Trigonal Tl6OSe2 from first principles

This crystal was derived from Rb6OSe2 (P-3m1; itself a constructed crystal) by replacing Rb by Tl.

HSE06: hybrid DFT (VASP), gave the structure
r2SCAN: meta-GGA DFT (VASP), relaxed for itself
MACE-MPA-0: machine-learned potential, relaxed for itself

Computing times, on virtual CPUs of a shared Intel Xeon server
Method | k-points | One run
HSE06 (VASP) | 3×3×3 | 7.2 min on 16 CPUs
r2SCAN (VASP) | 4×4×4 | 4.2 min on 1 CPU
MS2 (VASP) | 4×4×4 | 7.5 min on 1 CPU
MVS (VASP) | 4×4×4 | 4.3 min on 1 CPU
r2SCAN0 (VASP) | 2×2×2 | 3.9 min on 4 CPUs
MACE-MPA-0 | n/a | under 1 s on 1 CPU
One run is the wall time to compute the 9-atom cell from scratch, at fixed geometry with those k-points, plus any analysis of its bands, orbitals and charges, which differs between methods. Semilocal runs correct the energies, forces and stresses of HSE06 (VASP) for a coarse k-mesh, and a single run's time leaves them out.

A machine-learned potential finds that this structure, once disturbed, distorts and gains at least 28 meV per atom. Spin-orbit coupling is left out of the properties listed below, though the crystal holds Tl. The HSE06 k-mesh is coarse, which can put its gap about 0.05 eV off.

The crystal is trigonal (P-3m1). Its primitive cell in POSCAR format:
Tl6OSe2
1.0
6.8996 0 0
-3.4498 5.9752 0
0 0 6.3258
O Se Tl
1 2 6
Direct
0 0 0
0.6667 0.3333 0.865
0.3333 0.6667 0.135
0.3363 0.1681 0.241
0.6637 0.8319 0.759
0.8319 0.1681 0.241
0.1681 0.8319 0.759
0.8319 0.6637 0.241
0.1681 0.3363 0.759

Property | HSE06 | r2SCAN | MACE-MPA-0
Band gap (eV) | 0.78 | 0.50 | n/a
Formation energy (eV/atom) | −0.402 | −0.494 | −0.442
Volume per atom (Å³) | 28.98 | 28.29 | 32.25
Harmonic-mean electron mass (m_e) | 0.202 | 0.198 | n/a
Harmonic-mean hole mass (m_e) | 0.55 | 0.58 | n/a

In HSE06 the conduction edge is mainly Tl p. r2SCAN0 typically makes a semiconductor's gap 0.7 eV too wide. The hybrid r2SCAN0 in the program VASP disagrees on the band gap, giving 1.73 eV. PBEsol in the program VASP disagrees on the band gap, giving 0.00 eV.

At 0 K, MACE-MPA-0 finds it unstable, with imaginary vibration at the zone centre (down to 28i cm⁻¹).